Relaxed structures: amorphous Si62La38 oxide

A learned potential made each cell by melting and quenching, and DFT then relaxed it at 0 K.

A cell of the glass, with its volume free (La14O67Si23), relaxed in r2SCAN+rVV10:
104
Lattice="11.3314 0 0 0 11.3314 0 0 0 11.3314" pbc="T T T"
O 10.085 2.539 0.006
O 11.043 6.493 0.249
O 1.17 4.294 0.302
O 2.298 6.911 0.294
La 7.637 2.149 0.359
O 6.785 4.3 0.416
O 10.227 11.196 0.384
Si 2.336 0.238 0.457
O 4.199 3.794 0.495
La 0.18 8.924 0.467
Si 10.918 1.32 0.556
Si 1.086 5.823 0.736
O 5.11 6.24 0.667
Si 8.776 10.517 0.851
O 9.236 9.014 1.149
Si 5.413 4.743 1.158
O 1.963 10.207 1.171
La 4.807 8.472 1.326
O 3.177 1.311 1.392
O 4.916 10.737 1.399
O 8.093 0.17 1.891
O 5.832 1.797 2.143
Si 4.598 0.771 2.15
O 11.213 1.509 2.153
La 1.795 3.256 2.374
O 1.457 5.725 2.358
O 8.739 2.75 2.488
O 9.277 5.345 2.691
O 5.371 4.637 2.753
O 0.153 7.926 2.818
O 6.823 8.378 2.921
La 9.026 7.515 3.004
Si 9.531 3.905 3.325
Si 1.296 6.964 3.411
O 2.725 7.81 3.361
O 10.949 10.467 3.444
Si 11.206 0.676 3.563
O 4.046 0.701 3.707
O 11.124 3.749 3.737
O 4.715 9.288 3.817
O 1.414 1.131 3.998
La 7.413 1.434 3.972
O 3.158 3.949 4.103
Si 4.742 4.282 4.208
Si 6.316 9.169 4.231
Si 3.355 8.789 4.514
O 6.888 10.59 4.641
Si 2.755 0.446 4.654
O 10.145 1.288 4.678
O 2.429 10.152 4.655
O 8.666 3.739 4.77
O 5.586 3.076 4.904
O 0.971 6.584 4.928
O 4.967 5.667 5.094
O 9.409 8.166 5.2
La 0.092 9.107 5.338
O 6.285 8.136 5.546
O 7.486 5.919 5.823
O 3.558 8.132 5.93
La 0.702 4.456 6.002
Si 5.963 6.563 5.98
O 2.943 1.053 6.107
Si 8.407 4.586 6.125
Si 10.416 1.218 6.323
O 11.095 11.121 6.661
O 9.783 5.136 6.755
O 0.168 2.284 6.863
O 8.95 1.486 6.959
La 4.764 2.561 7.045
O 7.494 3.658 7.094
O 2.801 4.044 7.23
La 8.798 7.594 7.383
O 5.622 6.724 7.541
O 10.997 8.323 7.619
La 4.569 9.035 7.743
O 2.057 9.614 7.682
O 6.546 1.424 7.959
Si 7.891 2.278 7.954
O 4.101 0.416 8.213
La 1.6 0.581 8.17
Si 0.846 8.933 8.541
O 7.179 8.924 8.628
Si 2.303 4.286 8.748
O 0.712 4.48 8.657
O 5.261 3.972 9.257
O 8.537 6.116 9.275
O 8.469 2.769 9.366
O 1.403 7.651 9.394
O 3.02 5.563 9.459
O 2.886 2.948 9.592
O 0.39 10.052 9.608
Si 4.561 0.326 9.746
La 6.321 6.151 9.821
O 4.041 7.954 9.83
O 5.529 10.4 9.885
La 10.127 4.6 9.968
Si 2.751 7.036 10.042
Si 6.915 9.535 10.098
Si 4.37 3.183 10.32
O 3.112 11.279 10.395
O 5.073 1.681 10.498
O 7.948 10.623 10.747
O 6.6 8.345 11.127
O 1.078 1.166 11.24
